Relaxed crystal structures

Y3AgN (Cmcm), relaxed in r2SCAN:
{"group": "Cmcm", "cell": {"a": 3.571, "b": 12.845, "c": 9.572}, "sites": [["Y", "4c", 0, 0.0552, 0.25], ["Y", "8f", 0, 0.378, 0.056], ["Ag", "4c", 0, 0.7488, 0.25], ["N", "4a", 0, 0, 0]]}
